Relaxed surfaces of AgDySe2 (I41md)

Miller indices refer to the conventional cell with roughly a = 5.6 Å, c = 12.3 Å. A slab's termination, or an adsorbate's site, needn't be the most stable one. Unless it was free, the lattice is the bulk crystal's, which may come from another functional.

A (100) slab (8 Ag, 8 Dy and 16 Se atoms), relaxed in r2SCAN+rVV10 with the first 16 atoms held:
32
Lattice="5.6427 0 0 0 12.0886 0 0 0 23.804" pbc="T T F"
Se 2.821 2.387 10.491
Dy 0 2.576 10.491
Se 0 5.409 10.491
Ag 2.821 5.942 10.491
Se 2.821 8.781 10.491
Ag 0 8.964 10.491
Dy 2.821 11.642 10.491
Se 0 11.803 10.491
Se 0 2.737 13.313
Ag 2.821 2.92 13.313
Dy 0 5.598 13.313
Se 2.821 5.759 13.313
Se 0 8.431 13.313
Dy 2.821 8.62 13.313
Se 2.821 11.453 13.313
Ag 0 11.986 13.313
Se 2.821 5.937 7.311
Se 0 2.845 7.623
Se 0 8.453 7.596
Se 2.821 11.512 7.665
Ag 0 0.132 7.823
Dy 0 5.616 7.805
Dy 2.821 8.779 7.792
Ag 2.821 3.382 8.041
Ag 0 9.427 15.763
Dy 0 2.735 16.012
Ag 2.821 6.176 15.981
Dy 2.821 11.661 15.999
Se 0 5.468 16.139
Se 2.821 2.409 16.208
Se 2.821 8.89 16.181
Se 0 11.981 16.493

A (100) slab (12 Ag, 12 Dy and 24 Se atoms), relaxed in r2SCAN+rVV10 with the first 16 atoms held:
48
Lattice="5.6427 0 0 0 12.0886 0 0 0 29.4466" pbc="T T F"
Se 0 2.737 13.313
Ag 2.821 2.92 13.313
Dy 0 5.598 13.313
Se 2.821 5.759 13.313
Se 0 8.431 13.313
Dy 2.821 8.62 13.313
Se 2.821 11.453 13.313
Ag 0 11.986 13.313
Se 2.821 2.387 16.134
Dy 0 2.576 16.134
Se 0 5.409 16.134
Ag 2.821 5.942 16.134
Se 2.821 8.781 16.134
Ag 0 8.964 16.134
Dy 2.821 11.642 16.134
Se 0 11.803 16.134
Se 2.821 5.823 7.228
Se 0 8.355 7.34
Se 0 2.765 7.587
Se 2.821 11.418 7.605
Dy 0 5.527 7.795
Dy 2.821 8.684 7.769
Ag 0 0.052 7.932
Ag 2.821 3.32 8.21
Ag 2.821 5.809 10.036
Ag 0 8.947 9.986
Dy 0 2.496 10.407
Dy 2.821 11.566 10.395
Se 0 5.405 10.473
Se 2.821 8.658 10.467
Se 2.821 2.293 10.626
Se 0 11.714 10.586
Se 0 8.338 18.821
Se 2.821 5.669 18.861
Se 0 2.613 18.979
Dy 2.821 8.54 19.039
Se 2.821 11.449 18.974
Dy 0 5.522 19.051
Ag 0 11.854 19.411
Ag 2.821 2.903 19.461
Ag 0 9.365 21.237
Ag 2.821 6.096 21.515
Dy 0 2.64 21.677
Dy 2.821 11.572 21.652
Se 0 5.373 21.842
Se 2.821 8.81 21.86
Se 2.821 2.31 22.106
Se 0 11.867 22.219
